Computed properties of Sc3C2 (R-3m)

Sc3C2 was modelled from Sc3N2 (R-3m; itself a constructed crystal) by replacing N by C.

How was it computed?
Our DFT code relaxed the cell in r2SCAN, with our DFT code's soft PAW datasets, plane waves to 500 eV, Gaussian smearing of 0.1 eV. A copy was also relaxed with PBEsol (our DFT code).

Computing times, on virtual CPUs of a shared AMD EPYC server
Method | k-points | One run
r2SCAN (our DFT code) | 15×15×15 | 85 s on 1 CPU
PBEsol (our DFT code) | 15×15×15 | 64 s on 1 CPU
SCAN (VASP) | 15×15×15 | not given
HSE06 (our DFT code) | 12×12×12 | 36 s on 12 CPUs
HISS (our DFT code) | 12×12×12 | 57 s on 12 CPUs
RPA@r2SCAN (VASP) | n/a | not given
One run is the wall time to compute the 5-atom cell from scratch, at fixed geometry with those k-points, plus any analysis of its bands, orbitals and charges, which differs between methods. The RPA's time for a cell covers about twenty starts of its program, on the primitive cell and several k-meshes, which count as one run.

A machine-learned potential finds that this structure, once disturbed, distorts and gains at least 6 meV per atom. The formation energy's elemental references include diamond-cubic C. The density of states is a broadened average over interpolated bands, and can be 20% or more from the value at the Fermi level itself.

Where are the atoms?
The crystal is trigonal (R-3m). Its primitive cell in JSON:
{"lattice_angstrom": [[-1.6809, 2.9114, 0.0], [1.6809, 2.9114, 0.0], [1.6809, -0.9705, -8.6]], "species": ["C", "C", "Sc", "Sc", "Sc"], "fractional": [[0.2206, 0.3897, 0.8309], [0.7794, 0.6103, 0.1691], [0.0, 0.0, 0.0], [0.5255, 0.2372, 0.2883], [0.4745, 0.7628, 0.7117]]}

What does the calculation predict?
Property | Method and value
Formation energy (eV/atom) | r2SCAN gives −0.652, PBEsol gives −0.493
Volume per atom (Å³) | r2SCAN gives 16.83, PBEsol gives 16.28
Density of states at E_F (states/eV per atom) | r2SCAN gives 0.25, PBEsol gives 0.35
Highest phonon at Γ (cm⁻¹) | r2SCAN gives 618, PBEsol gives 601

It has no band gap in r2SCAN, and the states at the Fermi level are mainly Sc d and Sc s. It has none in HSE06 or HISS either.

What is known of its stability?
At 0 K, r2SCAN finds no imaginary vibration at the zone centre, though PBEsol finds almost no stiffness against one strain. The RPA's numerical error is about 5 meV per atom in a crystal with a clear gap and 15 in one without, or at times three times that, so it doesn't resolve smaller differences. In RPA@r2SCAN (VASP), at the r2SCAN geometry, this crystal's formation energy from the elements is −0.549 eV/atom.